Relaxed structures: I4/mmm Rb2HgO2(001) on P4mm BaTiO3(100)

1 cell of Rb2HgO2(001) on 1 of BaTiO3(100), with [100] along [010]; the film is strained by −1.2% and −2.7% in the plane and +1.2% along its normal. The learned potential PET-MAD placed the film on the substrate, for up to three pairs of terminations. DFT then relaxed up to 6 Å on each side of the interface, with the rest of the substrate held and the rest of the film rigid, and the same atoms of each slab alone.

The interface (5 Ba, 3 Hg, 21 O, 6 Rb and 5 Ti atoms), relaxed in r2SCAN+rVV10:
40
Lattice="3.9762 0 0 0 4.0379 0 0 0 51.84" pbc="T T F"
O 1.981 1.968 6.515
Ba 0.01 0.02 6.561
O 3.968 1.98 8.426
Ti 2.004 2.074 8.408
O 1.986 3.969 8.418
Ba 0.004 0.014 10.466
O 1.986 1.972 10.456
O 0 1.974 12.426
Ti 1.988 2.087 12.426
O 1.988 3.953 12.426
Ba 0 0.013 14.414
O 1.988 1.974 14.414
O 0 1.974 16.402
Ti 1.988 2.087 16.402
O 1.988 3.953 16.402
Ba 0 0.013 18.39
O 1.988 1.974 18.39
O 0.039 1.974 20.375
Ti 1.926 2.098 20.373
O 2 3.946 20.374
Ba 3.953 0.016 22.385
O 2.006 1.972 22.371
O 0.056 1.967 24.325
Ti 1.912 2.103 24.317
O 2.004 3.929 24.32
Rb 3.967 4.029 26.27
O 2.004 1.981 26.437
Hg 1.97 2.013 28.394
O 1.946 2.034 30.358
Rb 3.939 0.011 30.811
Rb 1.951 2.029 33.158
O 3.939 0.01 33.61
Hg 3.939 0.01 35.595
O 3.939 0.01 37.579
Rb 1.951 2.029 38.03
Rb 3.939 0.01 40.378
O 1.951 2.029 40.829
Hg 1.954 2.033 42.797
O 1.959 2.036 44.767
Rb 3.946 0.016 45.306

The strained slab of I4/mmm Rb2HgO2(001) alone (3 Hg, 6 O and 6 Rb atoms), relaxed in r2SCAN+rVV10:
15
Lattice="3.9762 0 0 0 4.0379 0 0 0 33.6" pbc="T T F"
Rb 3.935 0.018 7.138
O 1.947 2.038 7.624
Hg 1.944 2.035 9.592
O 1.941 2.032 11.559
Rb 3.93 0.014 12.02
Rb 1.942 2.032 14.368
O 3.93 0.013 14.82
Hg 3.93 0.013 16.804
O 3.93 0.013 18.789
Rb 1.942 2.033 19.24
Rb 3.93 0.013 21.587
O 1.942 2.032 22.039
Hg 1.945 2.036 24.007
O 1.95 2.039 25.976
Rb 3.937 0.019 26.516

The interface (5 Ba, 3 Hg, 21 O, 6 Rb and 5 Ti atoms), relaxed in r2SCAN+rVV10:
40
Lattice="3.9762 0 0 0 4.0379 0 0 0 53.76" pbc="T T F"
O 0.096 1.929 7.085
O 2.035 3.887 7.107
Ti 1.912 2.096 7.218
Ba 3.957 0.009 9.018
O 2.011 1.966 9.098
O 0.048 1.962 11.085
Ti 1.919 2.101 11.103
O 2.007 3.935 11.088
Ba 0 0.013 13.071
O 1.988 1.974 13.071
O 0 1.974 15.059
Ti 1.988 2.087 15.059
O 1.988 3.953 15.059
Ba 0 0.013 17.047
O 1.988 1.974 17.047
O 0 1.974 19.035
Ti 1.988 2.087 19.035
O 1.988 3.953 19.035
Ba 3.974 0.01 21
O 1.988 1.972 21.011
O 0.004 1.983 23.029
Ti 1.978 2.073 23.038
O 1.988 3.968 23.034
Ba 3.969 0.009 24.93
O 1.99 1.97 24.947
Rb 1.968 2.021 27.614
O 3.957 0.003 27.843
Hg 3.947 4.034 29.811
O 3.937 4.026 31.778
Rb 1.95 2.008 32.233
Rb 3.938 4.027 34.581
O 1.95 2.008 35.033
Hg 1.95 2.008 37.017
O 1.95 2.008 39.002
Rb 3.938 4.027 39.453
Rb 1.95 2.008 41.8
O 3.938 4.027 42.252
Hg 3.941 4.031 44.22
O 3.946 4.033 46.189
Rb 1.956 2.013 46.729
